Relaxed point defects in InAlN2 (Pna21)

Each is one defect in a periodic cell, named by the atoms that it adds and removes. Nearby atoms may have rearranged, and its site needn't be the most stable one. Unless it was free, the lattice is the bulk crystal's, which may come from another functional.

C in place of one N atom (Al16CIn16N31, charge +3), loosely relaxed in HSE06:
64
Lattice="-5.714 -6.6458 5.3594 5.714 -6.6458 5.3594 -5.714 6.6458 5.3594" pbc="T T T"
N -2.3 2.386 2.187
In -0.51 -0.789 2.671
N -0.338 -3.955 4.604
N -3.196 0.718 4.593
N -3.46 -2.33 4.869
N -0.568 -0.909 4.867
Al -2.461 -0.81 5.347
In 0.422 -5.752 5.424
In -2.297 -4.069 5.364
In 3.387 -4.135 5.377
Al 0.482 -2.463 5.363
Al -5.282 -2.449 5.39
In -5.185 0.796 5.376
In -2.255 2.428 5.455
Al -4.963 3.875 5.547
In -4.975 -5.493 5.832
N -2.584 -0.659 7.24
N -2.465 -7.329 7.3
N 3.192 -7.305 7.283
N -5.359 -2.616 7.281
N 0.36 -2.602 7.265
N -5.31 4.029 7.351
N -5.121 1.013 7.531
N 0.585 -5.647 7.585
N -2.227 -4.224 7.555
In -0.529 -0.736 7.62
N -7.96 2.38 7.595
N -2.229 2.351 7.617
In -3.298 -9.126 8.13
In 2.337 -9.146 8.074
In -0.444 -7.487 8.073
Al 2.412 -5.769 8.089
Al -0.387 -4.104 8.098
Al -6.327 -3.901 8.144
In -3.377 -2.467 8.08
In -6.22 -0.75 8.08
Al -3.319 0.87 8.088
Al -6.138 2.501 8.101
Al -2.917 -5.805 8.173
N -6.027 -4.008 9.941
N -1.091 -0.808 9.896
N -0.303 -10.677 10.023
N -3.111 -5.907 9.983
N -0.293 -3.976 9.989
N -8.923 0.725 10.034
N -3.324 0.773 9.977
N -0.588 -7.604 10.238
N -3.492 -2.37 10.243
N -6.291 -0.947 10.244
N -3.413 -8.964 10.266
N -9.006 -2.415 10.259
C -0.06 -0.957 10.438
In -5.099 -5.763 10.686
Al -2.39 -7.468 10.803
In -2.276 -4.078 10.806
Al -5.306 -2.477 10.774
Al -8.103 -0.823 10.771
Al -2.809 -0.762 10.811
N -2.504 -7.301 12.685
N -5.361 -2.643 12.655
N -5.081 -5.635 12.866
In -3.387 -9.094 13.439
Al -3.288 -5.78 13.481
Al -6.11 -4.168 13.483

C in place of one N atom (Al16CIn16N31, charge +2, atomic moments summing to 0.6 μB), loosely relaxed in HSE06:
64
Lattice="-5.714 -6.6458 5.3594 5.714 -6.6458 5.3594 -5.714 6.6458 5.3594" pbc="T T T"
In -0.596 -0.785 2.673
N -0.326 -4.01 4.585
N -3.207 0.679 4.582
N -0.6 -0.945 4.836
N -3.443 -2.385 4.85
In -5.225 -5.87 5.205
In 3.35 -4.145 5.336
Al -5.243 -2.646 5.309
In 0.522 -5.806 5.42
In -2.311 -4.154 5.38
Al 0.438 -2.475 5.367
Al -2.448 -0.845 5.364
In -5.197 0.785 5.357
In -2.43 2.496 5.425
Al -5.291 4.17 5.385
N -5.081 -3.54 7.15
N -2.505 -7.309 7.281
N 3.156 -7.328 7.25
C -4.817 -4.958 7.302
N 0.354 -2.603 7.252
N -2.584 -0.699 7.254
N -5.384 4.096 7.278
N 3.299 -4.269 7.523
N -2.107 -4.228 7.539
N -5.121 1.028 7.519
N -7.97 2.358 7.538
N 0.56 -5.715 7.576
N -2.312 2.364 7.556
In 2.319 -9.161 8.031
Al -3.1 -5.712 8.048
In -0.565 -0.828 7.998
In -3.39 -9.109 8.063
In -0.521 -7.508 8.102
Al 2.363 -5.828 8.068
Al -0.354 -4.133 8.083
In -3.306 -2.539 8.066
Al -3.311 0.841 8.077
Al -6.151 2.558 8.065
Al -6.464 -4.218 8.228
In -6.367 -0.526 8.156
N -0.394 -10.71 9.869
N -3.165 -5.953 9.926
N -8.896 0.688 9.924
N -6.14 -4.02 10.009
N -0.307 -4.023 9.975
N -3.229 0.684 9.952
N -3.454 -8.987 10.222
N -3.478 -2.375 10.211
N -9.181 -2.332 10.241
N -6.316 -0.972 10.214
N -0.634 -0.996 10.187
N -0.557 -7.717 10.345
Al -2.415 -7.502 10.741
In -5.169 -5.824 10.712
In -2.31 -4.139 10.729
Al -5.298 -2.492 10.74
Al -2.46 -0.84 10.722
Al -8.156 -0.832 10.758
N -2.527 -7.324 12.624
N -5.389 -2.633 12.62
N -5.143 -5.682 12.876
In -3.426 -9.092 13.438
Al -3.324 -5.775 13.4
Al -6.19 -4.165 13.363

C in place of one N atom (Al16CIn16N31, charge +1, atomic moments summing to 1.2 μB), loosely relaxed in HSE06:
64
Lattice="-5.714 -6.6458 5.3594 5.714 -6.6458 5.3594 -5.714 6.6458 5.3594" pbc="T T T"
In -0.606 -0.878 2.681
N -0.334 -4.012 4.58
N -3.2 0.687 4.575
N -0.595 -0.961 4.85
N -3.451 -2.36 4.854
In -5.217 -5.85 5.229
In 3.359 -4.14 5.346
In 0.52 -5.827 5.359
In -2.325 -4.14 5.36
Al -5.275 -2.496 5.365
Al 0.443 -2.487 5.365
Al -2.438 -0.835 5.37
In -5.194 0.816 5.351
In -2.356 2.492 5.369
Al -5.272 4.156 5.37
N 3.154 -7.345 7.249
N 0.345 -2.62 7.249
N -2.481 -7.344 7.263
N -5.376 -2.654 7.255
N -2.536 -0.694 7.255
N -5.371 4.019 7.26
N 0.588 -5.678 7.53
N -2.213 -4.261 7.529
N 3.394 -4.276 7.522
N -5.119 0.974 7.523
N -7.97 2.357 7.542
N -2.271 2.353 7.535
C -5.048 -5.686 7.563
In 2.316 -9.168 8.043
In -3.372 -9.135 8.041
In -0.489 -7.483 8.04
In -3.375 -2.512 8.039
In -6.23 -0.805 8.039
In -0.542 -0.827 8.006
Al -3.127 -5.794 8.094
Al 2.404 -5.81 8.052
Al -6.273 -4.061 8.08
Al -0.403 -4.146 8.053
Al -3.294 0.837 8.051
Al -6.145 2.485 8.058
N -0.35 -10.663 9.935
N -6.062 -4.025 9.937
N -0.323 -4.01 9.941
N -8.907 0.69 9.947
N -3.201 0.691 9.936
N -3.157 -5.946 9.968
N -3.448 -8.988 10.209
N -0.583 -7.629 10.215
N -3.453 -2.363 10.205
N -9.16 -2.348 10.22
N -6.304 -0.977 10.203
N -0.61 -0.987 10.201
Al -2.406 -7.49 10.74
In -5.168 -5.831 10.712
In -2.31 -4.125 10.734
Al -5.274 -2.488 10.725
Al -8.127 -0.84 10.735
Al -2.446 -0.84 10.721
N -2.505 -7.336 12.625
N -5.376 -2.649 12.607
N -5.117 -5.682 12.893
In -3.399 -9.119 13.406
Al -3.283 -5.807 13.404
Al -6.157 -4.166 13.395

C in place of one N atom (Al16CIn16N31, atomic moments summing to 0.6 μB), relaxed in HSE06:
64
Lattice="-5.714 -6.6458 5.3594 5.714 -6.6458 5.3594 -5.714 6.6458 5.3594" pbc="T T T"
N -2.298 2.366 2.181
In -0.587 -0.817 2.663
N -0.337 -4.009 4.577
N -3.199 0.685 4.576
N -0.601 -0.97 4.847
N -3.452 -2.363 4.86
In -5.184 -5.867 5.334
In 0.523 -5.819 5.359
In -2.335 -4.155 5.354
In 3.39 -4.147 5.358
Al -5.28 -2.517 5.373
Al 0.438 -2.482 5.362
Al -2.431 -0.839 5.372
In -5.192 0.81 5.357
In -2.364 2.499 5.381
Al -5.286 4.165 5.365
N 3.149 -7.348 7.243
N 0.351 -2.621 7.248
N -2.479 -7.335 7.264
N -5.386 -2.664 7.268
N -2.538 -0.69 7.256
N -5.381 4.028 7.258
C -5.078 -5.672 7.507
N 0.591 -5.675 7.532
N -2.211 -4.263 7.527
N -5.121 0.973 7.529
N -7.971 2.358 7.53
N -2.275 2.36 7.545
In 2.323 -9.163 8.046
In -3.385 -9.125 8.041
In -0.497 -7.477 8.049
Al 2.41 -5.81 8.049
In -3.381 -2.515 8.032
In -6.232 -0.817 8.042
In -0.533 -0.816 8.007
Al -3.189 -5.779 8.063
Al -6.222 -4.127 8.122
Al -0.404 -4.143 8.05
Al -3.294 0.84 8.056
Al -6.147 2.492 8.053
N -0.336 -10.679 9.925
N -0.321 -4.019 9.94
N -8.89 0.682 9.911
N -3.2 0.693 9.941
N -3.155 -5.95 9.953
N -6.086 -3.999 9.984
N -3.445 -8.997 10.212
N -0.581 -7.635 10.222
N -3.46 -2.363 10.204
N -9.167 -2.342 10.222
N -6.3 -0.968 10.212
N -0.617 -0.998 10.168
Al -2.409 -7.49 10.735
In -5.178 -5.823 10.677
In -2.315 -4.129 10.721
Al -5.282 -2.482 10.742
Al -8.128 -0.83 10.731
Al -2.434 -0.844 10.713
N -2.504 -7.339 12.617
N -5.375 -2.64 12.623
N -5.114 -5.678 12.865
In -3.389 -9.128 13.404
Al -3.285 -5.808 13.395
Al -6.15 -4.17 13.399
